Relaxed structures: P21/c SrNb2O6(101) on Fdd2 PdF4(110)

1 cell of SrNb2O6(101) on 2 of PdF4(110), with [010] along [001]; the film is strained by +0.0% and −2.6% in the plane and +1.2% along its normal. The learned potential PET-MAD placed the film on the substrate, for up to three pairs of terminations. DFT then relaxed up to 6 Å on each side of the interface, with the rest of the substrate held and the rest of the film rigid, and the same atoms of each slab alone.

The interface (112 F, 24 Nb, 72 O, 28 Pd and 12 Sr atoms), relaxed in r2SCAN+rVV10:
248
Lattice="5.5862 0 0 0 13.11 0 0 0 56" pbc="T T F"
F 5.558 5.592 6.72
F 5.558 12.147 6.72
F 0.202 2.624 7.147
F 0.202 9.179 7.147
F 1.391 0.596 8.416
F 4.187 0.557 8.367
F 4.187 7.112 8.367
F 1.391 7.151 8.416
Pd 5.474 5.806 8.55
Pd 5.474 12.361 8.55
Pd 1.308 2.524 8.606
Pd 1.308 9.079 8.606
F 4.205 4.477 8.703
F 4.205 11.032 8.703
F 1.379 4.456 8.751
F 1.379 11.011 8.751
F 0.026 2.358 9.926
F 0.026 8.913 9.926
F 2.751 2.415 9.988
F 2.751 8.97 9.988
F 5.54 6.055 10.536
F 5.54 12.61 10.536
F 2.829 6.071 10.582
F 2.829 12.626 10.582
F 1.425 3.988 11.719
F 4.183 4.016 11.72
F 1.425 10.543 11.719
F 4.183 10.57 11.72
Pd 2.697 2.67 11.914
Pd 4.101 5.946 11.908
Pd 2.697 9.225 11.914
Pd 4.101 12.501 11.908
F 1.429 1.347 12.103
F 4.187 1.323 12.076
F 1.429 7.902 12.103
F 4.187 7.878 12.076
F 0.002 5.831 13.263
F 2.838 5.821 13.255
F 0.002 12.386 13.263
F 2.838 12.376 13.255
F 0.045 2.937 13.845
F 2.795 2.927 13.837
F 0.045 9.492 13.845
F 2.795 9.482 13.837
F 1.398 0.868 15.012
F 4.235 0.86 15.002
F 1.398 7.423 15.012
F 4.235 7.414 15.002
Pd 1.314 2.8 15.188
Pd 5.503 6.078 15.188
Pd 1.314 9.355 15.188
Pd 5.503 12.633 15.188
F 1.398 4.732 15.364
F 4.235 4.741 15.373
F 1.398 11.287 15.364
F 4.235 11.296 15.373
F 0.045 2.663 16.53
F 2.795 2.673 16.538
F 0.045 9.218 16.53
F 2.795 9.228 16.538
F 0.002 6.324 17.112
F 2.838 6.334 17.12
F 0.002 12.879 17.112
F 2.838 12.889 17.12
F 1.442 4.256 18.277
F 4.191 4.265 18.287
F 1.442 10.811 18.277
F 4.191 10.82 18.287
Pd 2.71 2.919 18.463
Pd 4.107 6.197 18.463
Pd 2.71 9.474 18.463
Pd 4.107 12.752 18.463
F 1.442 1.583 18.649
F 4.191 1.574 18.639
F 1.442 8.137 18.649
F 4.191 8.129 18.639
F 0.002 6.07 19.814
F 2.838 6.06 19.806
F 0.002 12.625 19.814
F 2.838 12.615 19.806
F 0.045 3.176 20.395
F 2.795 3.166 20.387
F 0.045 9.731 20.395
F 2.795 9.721 20.387
F 1.398 1.107 21.562
F 4.235 1.098 21.552
F 1.398 7.662 21.562
F 4.235 7.653 21.552
Pd 1.314 3.039 21.738
Pd 5.503 6.316 21.738
Pd 1.314 9.594 21.738
Pd 5.503 12.871 21.738
F 1.398 4.971 21.914
F 4.235 4.979 21.924
F 1.398 11.526 21.914
F 4.235 11.534 21.924
F 0.045 2.902 23.081
F 2.795 2.912 23.089
F 0.045 9.457 23.081
F 2.795 9.467 23.089
F 0.002 0.008 23.663
F 2.838 0.018 23.671
F 0.002 6.563 23.663
F 2.838 6.573 23.671
F 1.435 4.509 24.812
F 4.191 4.494 24.809
F 1.475 11.035 24.819
F 4.178 11.085 24.85
Pd 2.7 3.183 25.022
Pd 4.102 6.411 25.02
Pd 2.724 9.691 25.012
Pd 4.107 13.022 24.988
F 1.502 8.318 25.145
F 4.181 1.842 25.178
F 1.434 1.861 25.224
F 4.191 8.335 25.206
F 0.062 13.02 26.225
F 2.846 12.912 26.326
F 2.837 6.238 26.358
F 5.497 6.189 26.467
F 0.088 9.81 26.726
F 0.13 3.428 27.029
F 2.831 3.514 26.982
F 2.792 9.846 26.97
Pd 0.085 0.004 28.144
F 4.348 1.294 28.14
F 1.229 7.89 28.135
F 4.032 7.851 28.129
F 1.516 11.755 28.127
F 1.584 1.39 28.175
Pd 1.258 9.835 28.206
F 4.396 11.785 28.231
Pd 1.441 3.329 28.379
Pd 5.351 6.582 28.399
F 1.325 5.276 28.6
F 4.136 5.188 28.886
F 5.438 9.869 29.529
F 0.05 2.884 29.652
O 2.72 3.28 29.922
O 2.252 10.071 29.905
F 0.381 12.956 30.03
F 5.158 7.144 30.202
O 3.573 0.578 30.834
O 2.092 7.157 30.788
Nb 4.159 4.036 30.981
O 0.298 4.884 31.125
Nb 0.995 10.759 31.217
Sr 1.271 1.652 31.496
Sr 3.769 8.624 31.649
O 4.708 11.033 31.639
O 1.791 12.209 31.959
O 3.187 5.111 32.109
Nb 1.383 6.154 32.05
O 4.593 2.806 32.245
Nb 3.796 12.68 32.252
O 1.411 9.558 32.497
O 5.544 7.21 32.84
O 5.241 0.4 33.206
O 2.764 1.092 33.336
O 2.431 7.323 33.538
O 1.04 4.884 33.878
O 3.23 11.609 34.028
O 4.816 9.335 34.2
Nb 4.212 1.917 34.267
Nb 1.001 8.366 34.278
Sr 4.201 5.854 34.522
O 3.32 3.515 34.724
O 0.515 2.321 34.801
Sr 1.412 13.027 35.061
Nb 3.824 10.462 35.34
Nb 1.409 3.908 35.389
O 1.995 9.551 35.358
O 0.407 7.277 35.652
O 3.872 0.944 35.797
O 5.25 11.552 36.027
O 2.45 5.481 36.355
O 0.012 4.679 36.454
O 2.803 11.72 36.782
O 4.208 9.252 37.044
O 2.028 2.87 37.154
O 0.467 0.583 37.417
Nb 1.056 6.294 37.398
Nb 4.23 12.802 37.462
Sr 1.035 10.226 37.757
O 1.965 7.871 37.933
O 4.757 6.687 38.057
Sr 3.824 4.331 38.23
Nb 1.435 1.756 38.531
O 3.262 0.868 38.569
Nb 3.853 8.266 38.593
O 4.823 11.688 38.836
O 1.417 5.307 38.944
O 0.007 2.838 39.208
O 2.806 9.88 39.538
O 5.247 9.081 39.633
O 2.454 3.004 39.965
O 1.047 0.536 40.224
O 3.232 7.27 40.336
Nb 1.03 4.092 40.639
O 4.791 4.981 40.599
Nb 4.2 10.692 40.584
Sr 4.226 1.517 40.938
O 3.296 12.273 41.115
O 0.501 11.084 41.239
Sr 1.435 8.729 41.414
Nb 3.825 6.152 41.712
O 2 5.263 41.751
Nb 1.408 12.664 41.772
O 0.436 2.979 42.016
O 3.839 9.706 42.126
O 5.25 7.237 42.389
O 2.45 1.167 42.717
O 0.012 0.365 42.816
O 2.803 7.406 43.144
O 4.208 4.938 43.407
O 2.028 11.666 43.516
Nb 1.059 1.939 43.783
O 0.462 9.396 43.762
Nb 4.232 8.457 43.857
Sr 0.987 5.906 44.093
O 1.93 3.568 44.265
O 4.741 2.382 44.44
Sr 3.853 13.03 44.546
Nb 3.777 3.947 44.902
Nb 1.455 10.53 44.88
O 3.269 9.656 44.979
O 4.797 7.346 45.203
O 1.544 0.991 45.295
O 0.084 11.633 45.605
O 2.724 5.608 45.818
O 5.129 4.708 46.087
O 2.519 11.726 46.406
O 0.91 9.23 46.492
O 3.058 3.033 46.681
O 4.939 0.73 46.766
Nb 4.058 6.218 47.046
Nb 1.12 12.832 47.105
Sr 4.354 10.312 47.34
O 3.354 8.012 47.612
Nb 3.85 1.802 47.791
O 0.352 6.532 47.816
Sr 1.192 4.194 47.866
Nb 1.433 8.104 47.859
O 2.24 0.858 48.276
O 0.341 11.857 48.347
O 3.323 5.38 48.427
O 4.93 2.706 48.882
O 0.998 9.016 49.264

The strained slab of P21/c SrNb2O6(101) alone (24 Nb, 72 O and 12 Sr atoms), relaxed in r2SCAN+rVV10:
108
Lattice="5.5862 0 0 0 13.11 0 0 0 33.6" pbc="T T F"
O 1.451 9.971 7.114
O 3.1 3.145 7.513
O 4.714 0.467 7.974
O 2.12 7.11 8.05
O 0.237 4.973 8.124
Sr 1.247 1.665 8.536
Nb 1.014 10.868 8.523
Nb 4.189 4.05 8.589
O 2.096 12.443 8.576
O 4.678 10.947 8.797
Sr 3.691 8.651 9.059
Nb 1.341 6.122 9.281
Nb 3.967 12.736 9.349
O 3.119 5.136 9.617
O 4.965 2.833 9.728
O 1.541 9.734 9.888
O 5.531 7.239 9.991
O 2.894 1.142 10.317
O 5.307 0.261 10.576
O 2.384 7.337 10.791
O 0.928 4.862 11.094
O 3.241 11.619 11.184
O 4.777 9.323 11.418
Nb 4.255 1.904 11.493
Nb 1.005 8.437 11.504
Sr 4.194 5.929 11.848
O 3.298 3.477 11.952
O 0.516 2.292 12.136
Sr 1.465 13.057 12.293
Nb 3.808 10.512 12.539
Nb 1.399 3.913 12.611
O 1.991 9.582 12.619
O 0.423 7.317 12.876
O 3.809 0.924 12.996
O 5.244 11.568 13.248
O 2.444 5.497 13.577
O 0.006 4.695 13.676
O 2.796 11.736 14.004
O 4.202 9.269 14.266
O 2.022 2.887 14.375
O 0.461 0.599 14.639
Nb 1.05 6.311 14.62
Nb 4.224 12.818 14.683
Sr 1.028 10.243 14.978
O 1.959 7.887 15.155
O 4.751 6.704 15.279
Sr 3.818 4.347 15.452
O 3.256 0.885 15.791
Nb 1.429 1.772 15.753
Nb 3.847 8.282 15.815
O 4.817 11.705 16.058
O 1.411 5.324 16.166
O 0.001 2.855 16.43
O 2.8 9.896 16.76
O 5.241 9.098 16.855
O 2.448 3.02 17.187
O 1.041 0.553 17.446
O 3.226 7.286 17.557
O 4.785 4.997 17.82
Nb 4.194 10.708 17.806
Nb 1.024 4.109 17.86
Sr 4.22 1.534 18.16
O 3.289 12.289 18.337
O 0.494 11.1 18.461
Sr 1.429 8.745 18.636
Nb 3.819 6.168 18.933
O 1.994 5.279 18.973
Nb 1.402 12.68 18.994
O 0.43 2.995 19.238
O 3.833 9.722 19.348
O 5.244 7.254 19.611
O 2.444 1.183 19.939
O 0.006 0.381 20.038
O 2.796 7.422 20.366
O 4.202 4.955 20.628
O 2.022 11.682 20.738
Nb 1.053 1.955 21.005
O 0.456 9.412 20.984
Nb 4.225 8.473 21.079
Sr 0.981 5.922 21.315
O 1.924 3.584 21.487
O 4.735 2.399 21.662
Sr 3.847 13.046 21.767
Nb 3.77 3.964 22.124
Nb 1.449 10.547 22.101
O 3.262 9.672 22.201
O 4.791 7.362 22.425
O 1.538 1.008 22.517
O 0.078 11.649 22.827
O 2.718 5.624 23.04
O 5.123 4.724 23.309
O 2.513 11.742 23.628
O 0.904 9.247 23.714
O 3.051 3.05 23.902
O 4.933 0.747 23.988
Nb 4.052 6.234 24.268
Nb 1.114 12.848 24.327
Sr 4.348 10.328 24.561
O 3.348 8.028 24.834
Nb 3.844 1.819 25.013
O 0.346 6.548 25.038
Sr 1.186 4.211 25.088
Nb 1.427 8.12 25.081
O 2.234 0.874 25.498
O 3.317 5.396 25.649
O 0.335 11.873 25.569
O 4.924 2.723 26.104
O 0.992 9.032 26.486
